Relaxed point defects in MnBe2P2 (P-3m1)

Each is one defect in a periodic cell, named by the atoms that it adds and removes. Nearby atoms may have rearranged, and its site needn't be the most stable one. Unless it was free, the lattice is the bulk crystal's, which may come from another functional.

One interstitial H atom (Be16HMn8P16, net moment 0.1 μB), relaxed in r2SCAN with the lattice free:
41
Lattice="3.6274 6.2828 0.0001 0 0.0001 -12.2239 -10.8822 -6.2829 12.2238" pbc="T T T"
Be 0.013 2.077 -9.975
Be 1.821 5.221 -10.028
P 1.821 5.221 -7.809
P 0.012 2.077 -7.744
Mn -3.518 -0.074 -6.196
Mn 1.821 3.245 -6.196
Mn 3.532 6.209 -6.196
P -1.806 1.03 -4.549
P 0.009 4.175 -4.549
Be -5.434 -1.079 -3.864
Be -3.605 2.088 -3.863
Be -0.008 2.088 -3.863
Be 1.821 5.221 -3.857
Be -1.806 1.008 -2.313
Be 0.028 4.186 -2.313
Be -5.434 1.033 -1.719
P -5.434 -1.083 -1.63
P -3.601 2.091 -1.63
P -0.012 2.091 -1.63
P 1.821 5.221 -1.628
Mn -3.584 -0.035 0.011
Mn -1.806 3.127 -0.038
Mn 1.821 3.169 0.011
Mn 3.598 6.247 0.011
P -7.237 -2.115 1.569
P -5.434 1.033 1.561
P -1.806 1.045 1.569
P -0.003 4.168 1.569
Be -5.434 -1.056 2.249
Be -3.626 2.077 2.249
Be -7.233 -2.117 3.786
Be -5.434 1.032 3.777
Be -1.806 1.05 3.786
Be -0.008 4.165 3.786
P -5.434 -1.056 4.479
P -3.625 2.077 4.479
Mn -1.806 3.127 6.065
H -5.434 1.032 6.36
P -7.249 -2.108 7.675
P -5.434 1.032 7.817
Be -7.269 -2.097 9.911
